Relaxed structures from a DFT study of these cases:
- an O vacancy near the interface of amorphous Al2O3 on amorphous InGaZnO4
- an O vacancy with added Cl near the interface of amorphous Al2O3 on amorphous InGaZnO4

They can include metastable forms and reference structures, such as a clean host or a free molecule. Learned potentials proposed many of the starting structures, and made any amorphous part.

A periodic cell (Al52ClGa20In20O157Zn20, charge +1), relaxed in HSE06:
270
Lattice="11 0 0 0 11 0 0 0 25.6374" pbc="T T T"
O 7.614 9.497 0.231
Ga 8.371 3.784 0.316
O 0.22 9.85 0.25
In 2.674 3.939 0.535
Zn 6.845 0.249 0.557
O 5.79 7.21 0.595
Zn 3.59 0.519 0.669
In 3.679 7.558 1.045
O 1.449 7.709 1.03
Ga 5.747 5.324 1.087
O 5.874 3.234 1.163
O 9.159 5.27 1.173
O 3.892 5.441 1.292
In 9.349 9.178 1.27
In 0.183 6.034 1.431
O 3.357 9.751 1.544
O 3.08 2.175 1.628
O 9.076 2.627 1.586
Zn 10.994 2.802 1.607
O 0.42 0.871 1.729
Zn 1.488 9.637 1.848
O 5.642 0.331 2.114
O 1.035 4.287 2.267
Ga 5.867 2.083 2.553
O 9.72 7.545 2.57
O 8.878 10.56 2.725
O 6.433 5.593 2.871
Zn 8.477 5.779 2.947
O 4.413 7.738 3.074
Ga 10.491 0.299 3.199
Ga 2.949 1.977 3.437
In 4.444 9.91 3.366
Zn 8.866 2.82 3.511
O 0.494 9.684 3.534
O 1.105 6.618 3.57
O 7.182 1.937 3.836
O 4.678 2.659 3.878
Zn 5.066 4.684 4.022
Ga 1.427 4.766 4.031
Ga 10.836 7.927 3.996
O 3.017 0.277 4.073
Zn 2.963 7.084 4.218
O 9.276 4.526 4.258
In 6.125 7.393 4.329
O 6.209 9.467 4.34
O 10.15 1.54 4.455
O 1.798 2.912 4.471
In 7.65 10.94 4.479
O 3.256 5.171 4.578
Zn 1.756 10.123 5.029
O 7.99 6.954 5.068
O 3.054 8.735 5.164
Ga 5.762 2.36 5.522
O 6.221 4.164 5.539
Zn 0.144 2.741 5.693
O 10.771 8.021 5.775
O 0.852 4.798 5.869
O 8.983 10.142 5.863
In 8.268 5.019 5.959
O 6.714 0.927 6.126
O 5.17 6.796 6.121
In 2.803 3.921 6.351
O 4.169 2.233 6.567
In 8.798 8.207 6.709
Zn 0.345 6.418 6.754
O 1.035 10.644 6.77
In 3.977 8.225 6.961
Zn 2.798 0.836 7.123
In 9.987 0.353 7.201
O 1.51 2.455 7.22
O 9.767 2.46 7.173
Zn 5.66 5.333 7.396
O 9.46 6.233 7.39
O 4.259 10.315 7.358
O 1.866 7.516 7.611
O 7.468 4.414 7.791
O 7.075 8.775 7.831
Ga 0.957 9.118 7.838
In 6.426 10.796 7.824
O 3.996 4.436 7.97
Ga 4.387 2.671 8.539
O 10.226 8.908 8.455
O 8.393 0.353 8.574
In 8.06 2.543 8.551
O 6.057 1.883 8.686
In 0.249 3.013 8.809
Zn 8.567 5.514 9.023
O 3.336 1.111 9.105
O 4.256 8.251 9.073
Ga 3.911 10.139 9.245
O 10.911 0.956 9.336
O 5.939 6.037 9.307
O 2.01 9.666 9.333
O 9.464 3.818 9.649
Zn 2.277 7.521 9.594
In 6.336 8.083 9.65
O 5.669 10.379 9.929
Zn 1.637 0.452 10.006
O 1.641 3.898 10.02
Ga 10.004 7.957 10.07
O 8.341 7.086 10.206
O 4.484 3.388 10.375
Ga 4.703 5.246 10.389
O 0.475 6.937 10.395
In 9.35 0.24 10.55
Zn 6.013 1.367 10.593
O 7.936 1.772 10.727
O 3.202 6.358 10.796
Ga 2.827 2.994 11.179
O 9.749 9.363 11.292
O 2.078 1.385 11.598
In 1.201 5.34 11.612
In 9.142 3.107 11.711
O 3.411 9.325 11.824
Zn 7.492 6.378 11.975
Ga 4.222 7.48 11.995
O 5.92 8.414 11.989
O 5.406 5.894 12.051
O 5.186 1.212 12.292
O 10.948 3.705 12.287
Zn 5.055 10.299 12.306
O 10.084 1.026 12.502
O 2.801 4.188 12.546
O 8.069 4.658 12.467
Ga 0.891 1.235 12.966
Ga 9.803 8.906 13.09
O 8.297 7.772 13.252
Ga 2.295 9.118 13.302
Zn 4.325 4.842 13.444
O 0.546 8.283 13.412
O 3.233 7.357 13.515
O 0.601 5.627 13.638
Ga 5.943 2.014 13.713
O 7.806 2.207 13.787
Ga 6.68 8.448 13.803
O 1.504 10.748 13.863
O 5.86 3.814 14.04
Al 0.055 4.018 14.082
Al 7.713 4.09 14.093
O 6.261 10.201 14.07
O 0.835 2.426 14.315
O 9.497 9.986 14.543
Al 0.647 6.997 14.642
In 9.292 1.089 14.772
O 9.41 3.875 14.841
O 7.422 5.593 15.074
O 3.077 9.242 15.099
O 5.712 7.612 15.233
O 4.094 5.699 15.336
Al 3.611 7.514 15.321
O 5.322 1.454 15.398
O 10.184 7.269 15.572
Al 1.902 10.448 15.614
Al 6.182 10.933 15.677
O 3.043 3.393 15.787
Al 5.784 5.712 15.842
O 1.95 6.783 15.762
Al 1.367 2.518 16.047
O 0.66 4.265 15.997
Al 8.634 6.51 16.023
Al 9.799 9.005 16.011
Al 2.429 5.045 16.063
O 7.827 0.323 16.213
O 2.203 1.001 16.284
O 8.164 8.264 16.331
O 10.479 1.895 16.444
Al 4.571 2.773 16.398
O 0.426 9.684 16.355
Al 9.779 3.598 16.644
O 5.701 4.123 16.789
O 5.512 9.753 16.786
Al 6.491 8.221 16.923
O 8.047 2.858 17.208
O 8.923 5.191 17.198
O 3.923 7.671 17.269
O 6.623 6.399 17.377
Al 7.252 4.373 17.602
Al 7.878 1.199 17.746
O 2.686 10.178 17.68
O 2.471 5.21 17.837
Al 4.143 9.322 17.798
O 4.242 1.956 17.914
O 1.507 2.599 18.026
Al 2.594 1.068 18.116
Al 0.946 9.6 18.065
Al 2.681 6.884 18.293
O 10.316 3.551 18.448
O 6.446 0.582 18.59
Al 10.866 1.825 18.62
O 1.336 7.966 18.563
O 10.161 9.118 18.567
O 9.3 0.873 18.731
Al 1.129 4.312 18.653
O 6.723 8.508 18.694
O 0.832 0.23 18.803
O 0.111 5.772 18.949
Al 7.187 6.799 19.141
Al 9.438 5.06 19.191
O 7.447 4.765 19.317
Al 10.662 7.472 19.292
Al 5.081 1.543 19.441
O 8.921 6.844 19.368
O 4.519 9.375 19.577
Al 9.471 10.362 19.622
Al 6.345 10.011 19.707
O 3.279 0.911 19.871
O 3.446 6.749 19.891
O 5.933 6.41 20.344
O 0.449 1.957 20.419
O 5.971 2.824 20.418
O 1.853 4.261 20.355
O 7.955 10.255 20.42
Al 0.979 0.24 20.678
Al 4.823 7.795 20.662
O 5.531 0.382 20.83
Al 6.128 4.639 20.761
O 2.04 9.77 20.832
O 9.79 4.603 20.882
Al 3.729 10.492 20.9
Al 2.948 5.5 21.024
O 0.042 7.511 21.036
O 10.434 10.433 21.05
O 6.174 8.824 21.383
Al 1.293 3.006 21.493
O 4.357 4.582 21.602
Al 0.067 5.73 21.717
Al 6.583 1.706 21.786
Al 1.645 8.19 21.75
O 3.617 8.241 21.96
Al 7.521 9.725 22.028
O 1.805 6.311 22.099
O 8.264 2.36 22.238
Al 8.856 4.191 22.341
O 7.158 4.846 22.276
O 0.992 0.528 22.496
O 2.685 2.478 22.537
O 0.462 4.017 22.661
O 3.835 10.935 22.706
O 9.003 9.143 22.812
Al 10.608 10.299 22.824
O 6.949 0.156 22.941
Al 4.138 3.405 22.912
O 9.676 5.914 22.883
O 5.616 2.457 23.093
Al 9.041 7.459 23.226
Al 2.457 0.854 23.305
O 0.786 8.924 23.275
O 4.958 6.38 23.606
Al 4.21 7.916 23.564
Al 6.521 5.728 23.686
Al 5.323 10.845 23.654
Al 8.718 1.752 23.858
O 7.475 7.216 23.96
O 9.978 0.506 24.15
O 9.341 3.555 24.199
O 5.422 9.144 24.171
Al 0.144 3.881 24.362
O 4.102 3.51 24.683
O 2.951 8.138 24.733
O 2.129 0.413 24.948
Al 5.731 2.646 24.997
Al 1.251 8.554 24.983
O 5.156 0.833 25.114
O 7.495 1.952 25.139
O 6.783 4.675 25.13
Al 6.616 8.257 25.133
Cl 10.074 7.441 25.162
O 0.561 2.479 25.319
O 1.033 5.045 25.326
Al 0.428 0.679 25.494

A periodic cell (Al52ClGa20In20O157Zn20, charge +1), relaxed in HSE06:
270
Lattice="11 0 0 0 11 0 0 0 25.6374" pbc="T T T"
O 7.593 9.549 0.229
O 0.217 9.85 0.217
Ga 8.34 3.833 0.349
In 2.687 3.982 0.538
Zn 6.84 0.261 0.597
O 5.794 7.274 0.618
Zn 3.605 0.533 0.703
In 3.685 7.592 1.035
O 5.921 3.259 1.147
Ga 5.774 5.398 1.057
O 1.431 7.715 1.065
O 9.168 5.267 1.231
In 9.337 9.15 1.206
O 3.914 5.474 1.292
In 0.148 6.059 1.378
O 3.348 9.758 1.548
O 3.09 2.206 1.627
O 9.089 2.635 1.564
Zn 0.002 2.836 1.588
O 0.43 0.889 1.717
Zn 1.474 9.651 1.83
O 5.605 0.365 2.127
O 1.043 4.33 2.237
Ga 5.859 2.12 2.544
O 9.706 7.566 2.571
O 8.872 10.553 2.684
O 6.436 5.62 2.87
Zn 8.485 5.821 2.988
O 4.4 7.756 3.08
Ga 10.472 0.305 3.166
Ga 2.945 2.001 3.432
In 4.427 9.922 3.38
Zn 8.869 2.834 3.488
O 0.491 9.705 3.523
O 1.098 6.641 3.589
O 7.182 1.957 3.818
O 4.673 2.69 3.873
Zn 5.06 4.713 4.001
Ga 1.42 4.795 4.013
Ga 10.829 7.952 3.984
O 3.013 0.306 4.082
Zn 2.947 7.107 4.211
O 9.285 4.521 4.272
In 6.121 7.406 4.311
O 6.204 9.482 4.338
O 10.138 1.534 4.441
O 1.779 2.938 4.447
In 7.647 10.954 4.446
O 3.251 5.188 4.576
Zn 1.74 10.147 5.016
O 7.987 6.954 5.054
O 3.046 8.763 5.16
Ga 5.757 2.378 5.509
O 6.211 4.184 5.534
Zn 0.127 2.769 5.663
O 10.762 8.043 5.769
O 8.962 10.15 5.846
O 0.847 4.811 5.862
In 8.258 5.019 5.957
O 6.711 0.944 6.107
O 5.172 6.816 6.116
In 2.795 3.938 6.337
O 4.162 2.248 6.557
Zn 0.333 6.433 6.733
In 8.788 8.216 6.693
O 1.022 10.657 6.763
In 3.967 8.235 6.949
Zn 2.79 0.849 7.103
In 9.976 0.373 7.161
O 1.502 2.465 7.197
O 9.758 2.477 7.155
Zn 5.649 5.34 7.378
O 9.448 6.244 7.381
O 4.26 10.326 7.35
O 1.859 7.526 7.6
O 7.457 4.417 7.79
O 7.072 8.788 7.826
Ga 0.944 9.126 7.824
In 6.42 10.807 7.801
O 3.986 4.444 7.97
O 10.217 8.91 8.448
In 8.052 2.548 8.538
Ga 4.377 2.676 8.526
O 8.389 0.364 8.55
O 6.046 1.885 8.677
In 0.244 3.019 8.785
Zn 8.56 5.518 9.011
O 3.324 1.119 9.091
O 4.247 8.257 9.064
Ga 3.903 10.147 9.231
O 10.902 0.968 9.323
O 5.929 6.043 9.296
O 2.003 9.672 9.322
O 9.464 3.825 9.639
Zn 2.269 7.525 9.582
In 6.326 8.087 9.634
O 5.656 10.382 9.933
Zn 1.626 0.46 9.987
O 1.635 3.89 10.013
Ga 9.995 7.953 10.055
O 8.33 7.084 10.203
O 4.475 3.386 10.373
Ga 4.691 5.244 10.367
O 0.466 6.931 10.383
In 9.34 0.239 10.523
Zn 6.002 1.378 10.584
O 7.928 1.777 10.711
O 3.19 6.352 10.786
Ga 2.819 2.987 11.177
O 9.731 9.362 11.273
O 2.078 1.372 11.594
In 1.189 5.329 11.592
In 9.142 3.107 11.691
O 3.407 9.31 11.82
O 5.396 5.883 12.04
Zn 7.485 6.373 11.964
Ga 4.214 7.47 11.986
O 5.913 8.405 11.991
O 5.179 1.206 12.287
O 10.962 3.658 12.28
Zn 5.06 10.292 12.271
O 10.071 1.01 12.482
O 8.077 4.656 12.469
O 2.781 4.172 12.556
Ga 0.877 1.216 12.947
Ga 9.79 8.914 13.068
O 8.292 7.77 13.256
Ga 2.292 9.111 13.293
Zn 4.314 4.839 13.432
O 0.537 8.284 13.388
O 3.228 7.337 13.51
O 0.553 5.617 13.603
Ga 5.93 2.005 13.711
O 7.79 2.198 13.78
Ga 6.67 8.443 13.8
O 1.5 10.736 13.859
O 5.848 3.811 14.04
Al 0.053 3.993 14.068
Al 7.707 4.072 14.086
O 6.262 10.195 14.077
O 0.775 2.365 14.336
O 9.493 10.004 14.521
Al 0.636 6.988 14.602
In 9.304 1.118 14.766
O 9.405 3.832 14.836
O 7.425 5.567 15.084
O 3.064 9.223 15.094
O 5.713 7.592 15.238
Al 3.595 7.497 15.315
O 5.322 1.446 15.403
O 4.077 5.684 15.356
O 10.18 7.271 15.539
Al 1.891 10.429 15.61
O 1.927 6.768 15.738
Al 6.194 10.93 15.68
O 3.035 3.385 15.816
Al 5.776 5.697 15.836
O 0.651 4.253 15.939
Al 8.639 6.51 16.002
Al 9.789 9.005 15.968
Al 1.368 2.5 16.055
Al 2.39 5.033 16.066
O 7.839 0.348 16.213
O 2.208 0.978 16.286
O 8.168 8.261 16.325
Al 4.573 2.76 16.408
O 0.406 9.671 16.354
O 10.496 1.909 16.517
Al 9.809 3.632 16.641
O 5.707 4.11 16.796
O 5.523 9.742 16.79
Al 6.502 8.211 16.928
O 8.084 2.884 17.231
O 8.967 5.221 17.194
O 3.896 7.663 17.26
O 6.634 6.381 17.378
Al 7.272 4.401 17.584
O 2.667 10.128 17.691
Al 7.889 1.217 17.753
O 2.318 5.236 17.849
Al 4.15 9.312 17.8
O 4.255 1.922 17.92
O 1.532 2.595 18.018
Al 2.591 1.042 18.116
Al 0.907 9.574 18.066
Al 2.657 6.891 18.285
O 10.389 3.637 18.449
O 1.241 7.892 18.545
O 6.481 0.571 18.613
Al 10.873 1.824 18.575
O 10.139 9.144 18.616
O 6.74 8.485 18.702
O 0.842 0.228 18.763
O 9.296 0.907 18.76
Al 1.162 4.244 18.784
Al 7.194 6.78 19.148
O 7.459 4.759 19.312
Al 9.395 4.985 19.315
Al 5.116 1.544 19.444
O 8.948 6.792 19.386
Al 10.621 7.509 19.382
O 0.165 5.714 19.566
O 4.526 9.367 19.574
Al 9.453 10.403 19.666
O 3.478 6.737 19.842
Al 6.367 9.978 19.76
O 3.243 0.914 19.886
O 5.947 6.391 20.347
O 0.52 1.977 20.37
O 5.99 2.807 20.448
O 2.005 4.139 20.388
O 7.966 10.18 20.495
Al 1.049 0.26 20.625
Al 4.832 7.776 20.664
O 5.514 0.374 20.823
Al 6.138 4.626 20.798
O 2.084 9.769 20.819
O 9.661 4.319 20.933
Al 3.769 10.513 20.896
Al 2.991 5.494 20.992
O 10.457 10.609 21.039
O 10.962 7.921 21.066
O 6.14 8.815 21.379
Al 1.435 2.871 21.518
Al 0.121 5.396 21.514
O 4.387 4.599 21.612
Al 1.715 8.201 21.685
Al 6.57 1.634 21.83
O 1.71 6.331 21.871
O 3.603 8.146 21.971
Al 7.543 9.569 22.128
O 8.226 2.283 22.297
O 7.153 4.851 22.31
Al 8.76 4.094 22.389
O 1.076 0.557 22.479
O 2.811 2.441 22.571
O 0.58 3.931 22.62
Al 10.098 7.774 22.648
O 9.934 6.051 22.676
O 3.852 10.88 22.709
O 9.147 9.253 22.804
Al 10.594 10.468 22.798
O 6.906 0.053 22.956
Al 4.205 3.45 22.951
O 5.641 2.451 23.12
O 0.667 8.81 23.249
Al 2.531 0.845 23.338
O 4.941 6.314 23.642
Al 4.188 7.85 23.6
Al 6.611 5.886 23.682
Al 5.311 10.782 23.698
Al 8.738 1.783 23.915
O 7.441 7.395 23.855
O 10.031 0.587 24.162
O 9.358 3.609 24.154
O 5.316 9.117 24.247
Al 0.178 3.908 24.318
O 4.131 3.522 24.714
O 2.857 8.072 24.701
O 2.15 0.428 24.965
Al 5.73 2.622 25.01
Al 1.158 8.461 25.017
O 5.153 0.828 25.123
Cl 9.961 7.389 25.091
Al 6.643 8.277 25.1
O 7.502 1.972 25.156
O 6.853 4.788 25.152
O 0.574 2.514 25.307
O 1.058 5.077 25.282
Al 0.456 0.707 25.503
